Relaxed structures: Pm-3m ThRh3(100) on Fm-3m Ir(100)

4 cells of ThRh3(100) on 9 of Ir(100), with [001] along [011]; the film is strained by −0.7% and −0.7% in the plane and +0.7% along its normal. The learned potential PET-MAD placed the film on the substrate, for up to three pairs of terminations. DFT then relaxed up to 6 Å on each side of the interface, with the rest of the substrate held and the rest of the film rigid, and the same atoms of each slab alone.

The interface (63 Ir, 36 Rh and 12 Th atoms), relaxed in r2SCAN+rVV10:
111
Lattice="8.1302 0 0 0 8.1302 0 0 0 38.4" pbc="T T F"
Ir 0.005 2.704 7.284
Ir 2.715 2.704 7.284
Ir 5.425 2.704 7.284
Ir 0.005 5.414 7.284
Ir 2.715 5.414 7.284
Ir 5.425 5.414 7.284
Ir 0.005 8.124 7.284
Ir 2.715 8.124 7.284
Ir 5.425 8.124 7.284
Ir 1.358 1.351 9.109
Ir 4.068 1.351 9.109
Ir 6.778 1.351 9.109
Ir 1.358 4.062 9.109
Ir 4.068 4.062 9.109
Ir 6.778 4.062 9.109
Ir 1.358 6.772 9.109
Ir 4.068 6.772 9.109
Ir 6.778 6.772 9.109
Ir 0.001 2.709 11.037
Ir 2.711 2.709 11.037
Ir 5.421 2.709 11.037
Ir 0.001 5.419 11.037
Ir 2.711 5.419 11.037
Ir 5.421 5.419 11.037
Ir 0.001 8.129 11.037
Ir 2.711 8.129 11.037
Ir 5.421 8.129 11.037
Ir 1.355 1.355 12.968
Ir 4.065 1.355 12.968
Ir 6.775 1.355 12.968
Ir 1.355 4.065 12.968
Ir 4.065 4.065 12.968
Ir 6.775 4.065 12.968
Ir 1.355 6.775 12.968
Ir 4.065 6.775 12.968
Ir 6.775 6.775 12.968
Ir 0.002 2.712 14.896
Ir 2.71 2.717 14.888
Ir 5.418 2.712 14.896
Ir 0.007 5.42 14.888
Ir 2.71 5.42 14.934
Ir 5.413 5.42 14.888
Ir 0.002 8.128 14.896
Ir 2.71 8.123 14.888
Ir 5.418 8.128 14.896
Ir 1.349 1.355 16.803
Ir 4.072 1.355 16.803
Ir 6.775 1.355 16.83
Ir 1.347 4.057 16.841
Ir 4.073 4.057 16.842
Ir 6.775 4.059 16.803
Ir 1.347 6.783 16.842
Ir 4.073 6.783 16.842
Ir 6.775 6.781 16.803
Ir 2.71 0.003 18.666
Ir 5.447 0.026 18.732
Ir 8.104 0.026 18.732
Ir 2.71 2.706 18.666
Ir 5.447 2.683 18.732
Ir 8.104 2.683 18.732
Ir 5.424 5.42 18.666
Ir 8.127 5.42 18.666
Ir 2.71 5.42 18.813
Rh 1.341 1.355 20.564
Rh 4.079 1.355 20.564
Rh 6.776 4.051 20.564
Rh 6.776 6.788 20.564
Rh 2.711 3.609 21.012
Rh 0.9 5.42 21.012
Rh 4.522 5.42 21.013
Rh 2.711 7.231 21.013
Rh 6.777 1.356 22.622
Rh 2.712 1.355 22.935
Th 0.611 3.32 22.855
Th 4.813 3.319 22.855
Rh 6.776 5.42 22.935
Th 0.61 7.521 22.855
Th 4.813 7.522 22.854
Rh 2.712 5.42 23.083
Rh 0.659 1.355 24.93
Rh 4.764 1.355 24.93
Rh 2.711 3.373 24.917
Rh 6.776 3.368 24.93
Rh 0.664 5.421 24.917
Rh 4.759 5.421 24.917
Rh 2.711 7.468 24.917
Rh 6.776 7.473 24.929
Rh 2.712 1.356 26.957
Rh 6.777 1.356 26.957
Th 0.678 3.389 26.977
Th 4.743 3.389 26.977
Rh 2.712 5.421 26.957
Rh 6.777 5.421 26.957
Th 0.678 7.454 26.977
Th 4.743 7.454 26.977
Rh 0.683 1.355 29.039
Rh 4.748 1.355 29.039
Rh 2.715 3.381 29.04
Rh 6.78 3.381 29.04
Rh 0.683 5.42 29.039
Rh 4.748 5.42 29.039
Rh 2.715 7.446 29.04
Rh 6.78 7.446 29.04
Rh 2.717 1.347 30.921
Rh 6.782 1.347 30.921
Rh 2.717 5.412 30.921
Rh 6.782 5.412 30.921
Th 0.683 3.386 31.107
Th 4.748 3.386 31.107
Th 0.683 7.451 31.107
Th 4.748 7.451 31.107

The strained slab of Pm-3m ThRh3(100) alone (36 Rh and 12 Th atoms), relaxed in r2SCAN+rVV10:
48
Lattice="8.1302 0 0 0 8.1302 0 0 0 24" pbc="T T F"
Rh 6.784 2.639 6.759
Rh 1.289 5.304 6.825
Rh 4.12 5.311 6.816
Rh 0.852 1.348 7.028
Rh 4.588 1.345 7.028
Rh 2.722 3.133 7.013
Rh 2.717 7.57 7.076
Rh 6.757 5.109 7.16
Th 0.604 7.42 8.845
Th 0.669 3.42 8.941
Th 4.768 3.418 8.942
Th 4.829 7.423 8.853
Rh 6.784 1.355 9.028
Rh 2.716 1.33 9.137
Rh 2.718 5.498 9.078
Rh 6.787 5.471 9.594
Rh 0.691 1.349 11.01
Rh 4.745 1.349 11.014
Rh 2.719 3.385 11.032
Rh 2.717 7.482 10.984
Rh 6.784 3.322 11.119
Rh 0.786 5.443 11.07
Rh 4.655 5.444 11.07
Rh 6.783 7.587 11.067
Rh 2.72 1.362 13.089
Rh 6.785 1.362 13.089
Th 0.685 3.395 13.11
Th 4.75 3.395 13.11
Rh 2.72 5.427 13.089
Rh 6.785 5.427 13.089
Th 0.685 7.46 13.11
Th 4.75 7.46 13.11
Rh 0.69 1.362 15.172
Rh 4.755 1.362 15.172
Rh 2.722 3.388 15.173
Rh 6.787 3.388 15.173
Rh 0.69 5.427 15.172
Rh 4.755 5.427 15.172
Rh 2.722 7.453 15.173
Rh 6.787 7.453 15.173
Rh 2.724 1.353 17.053
Rh 6.79 1.353 17.053
Rh 2.724 5.418 17.053
Rh 6.79 5.418 17.053
Th 0.691 3.392 17.239
Th 4.756 3.392 17.239
Th 0.691 7.457 17.239
Th 4.756 7.457 17.239

The interface (63 Ir, 36 Rh and 12 Th atoms), relaxed in r2SCAN+rVV10:
111
Lattice="8.1302 0 0 0 8.1302 0 0 0 38.4" pbc="T T F"
Ir 0.005 2.704 7.214
Ir 2.715 2.704 7.214
Ir 5.425 2.704 7.214
Ir 0.005 5.414 7.214
Ir 2.715 5.414 7.214
Ir 5.425 5.414 7.214
Ir 0.005 8.124 7.214
Ir 2.715 8.124 7.214
Ir 5.425 8.124 7.214
Ir 1.358 1.351 9.039
Ir 4.068 1.351 9.039
Ir 6.778 1.351 9.039
Ir 1.358 4.062 9.039
Ir 4.068 4.062 9.039
Ir 6.778 4.062 9.039
Ir 1.358 6.772 9.039
Ir 4.068 6.772 9.039
Ir 6.778 6.772 9.039
Ir 0.001 2.709 10.966
Ir 2.711 2.709 10.966
Ir 5.421 2.709 10.966
Ir 0.001 5.419 10.966
Ir 2.711 5.419 10.966
Ir 5.421 5.419 10.966
Ir 0.001 8.129 10.966
Ir 2.711 8.129 10.966
Ir 5.421 8.129 10.966
Ir 1.355 1.355 12.898
Ir 4.065 1.355 12.898
Ir 6.775 1.355 12.898
Ir 1.355 4.065 12.898
Ir 4.065 4.065 12.898
Ir 6.775 4.065 12.898
Ir 1.355 6.775 12.898
Ir 4.065 6.775 12.898
Ir 6.775 6.775 12.898
Ir 2.727 0.016 14.821
Ir 5.42 0.012 14.832
Ir 8.114 0.017 14.821
Ir 2.723 2.71 14.832
Ir 5.42 2.71 14.829
Ir 8.118 2.71 14.832
Ir 2.727 5.403 14.821
Ir 5.42 5.408 14.832
Ir 8.114 5.404 14.821
Ir 1.355 6.775 16.646
Ir 1.355 1.372 16.731
Ir 1.355 4.049 16.73
Ir 4.082 6.775 16.731
Ir 6.759 6.775 16.73
Ir 4.082 1.371 16.819
Ir 6.759 1.371 16.818
Ir 4.082 4.049 16.819
Ir 6.759 4.049 16.818
Ir 0.034 5.454 18.535
Ir 2.677 5.454 18.536
Ir 0.034 8.097 18.536
Ir 2.677 8.097 18.537
Ir 0.031 2.71 18.693
Ir 2.68 2.711 18.694
Ir 5.42 5.451 18.694
Ir 5.42 8.1 18.694
Ir 5.421 2.711 18.773
Rh 1.357 6.78 20.791
Th 3.42 0.713 21.104
Th 7.425 0.712 21.104
Rh 1.357 2.715 21.111
Th 3.419 4.718 21.105
Th 7.425 4.718 21.105
Rh 5.422 6.78 21.111
Rh 5.422 2.716 21.345
Rh 5.422 0.649 23.145
Rh 1.357 0.658 23.102
Rh 3.356 2.716 23.146
Rh 7.489 2.716 23.146
Rh 1.357 4.773 23.103
Rh 5.422 4.782 23.146
Rh 3.365 6.781 23.102
Rh 7.48 6.781 23.102
Th 3.385 0.68 25.19
Th 7.459 0.68 25.19
Rh 1.357 2.716 25.215
Rh 5.422 2.716 25.228
Th 3.385 4.753 25.19
Th 7.459 4.753 25.19
Rh 1.357 6.781 25.193
Rh 5.422 6.781 25.215
Rh 1.357 0.681 27.245
Rh 5.422 0.681 27.245
Rh 3.39 2.719 27.245
Rh 7.455 2.719 27.245
Rh 1.357 4.746 27.245
Rh 5.422 4.746 27.245
Rh 3.39 6.784 27.245
Rh 7.455 6.784 27.245
Th 3.392 0.687 29.331
Th 7.457 0.687 29.331
Rh 1.357 2.718 29.27
Rh 5.422 2.718 29.27
Th 3.392 4.752 29.331
Th 7.457 4.752 29.331
Rh 1.357 6.783 29.27
Rh 5.422 6.783 29.27
Rh 1.361 0.671 31.219
Rh 5.426 0.671 31.219
Rh 3.386 2.719 31.217
Rh 7.451 2.719 31.217
Rh 1.361 4.737 31.219
Rh 5.426 4.737 31.219
Rh 3.386 6.784 31.217
Rh 7.451 6.784 31.217

The strained slab of Pm-3m ThRh3(100) alone (36 Rh and 12 Th atoms), relaxed in r2SCAN+rVV10:
48
Lattice="8.1302 0 0 0 8.1302 0 0 0 24" pbc="T T F"
Th 3.39 0.687 6.942
Th 7.455 0.688 6.942
Th 3.389 4.754 6.942
Th 7.455 4.752 6.942
Rh 1.357 2.718 7.1
Rh 5.423 2.718 7.1
Rh 1.357 6.783 7.1
Rh 5.421 6.784 7.1
Rh 1.357 0.687 8.976
Rh 5.422 0.687 8.977
Rh 3.39 2.719 8.976
Rh 7.455 2.719 8.977
Rh 1.357 4.752 8.976
Rh 5.422 4.752 8.976
Rh 3.39 6.784 8.977
Rh 7.455 6.784 8.976
Th 3.389 0.688 11.046
Th 7.455 0.687 11.046
Th 3.39 4.752 11.046
Th 7.454 4.753 11.046
Rh 1.357 2.719 11.074
Rh 5.422 2.719 11.074
Rh 1.357 6.785 11.074
Rh 5.422 6.785 11.074
Rh 1.357 0.685 13.099
Rh 5.421 0.685 13.099
Rh 3.39 2.723 13.099
Rh 7.455 2.723 13.099
Rh 1.357 4.75 13.099
Rh 5.421 4.75 13.099
Rh 3.39 6.788 13.099
Rh 7.455 6.788 13.099
Rh 1.357 2.721 15.123
Rh 5.422 2.721 15.123
Rh 1.357 6.787 15.123
Rh 5.422 6.787 15.123
Th 3.391 0.691 15.185
Th 7.456 0.691 15.185
Th 3.391 4.756 15.185
Th 7.456 4.756 15.185
Rh 1.36 0.675 17.073
Rh 5.425 0.675 17.073
Rh 3.386 2.723 17.071
Rh 7.451 2.723 17.071
Rh 1.36 4.74 17.073
Rh 5.425 4.74 17.073
Rh 3.386 6.788 17.071
Rh 7.451 6.788 17.071
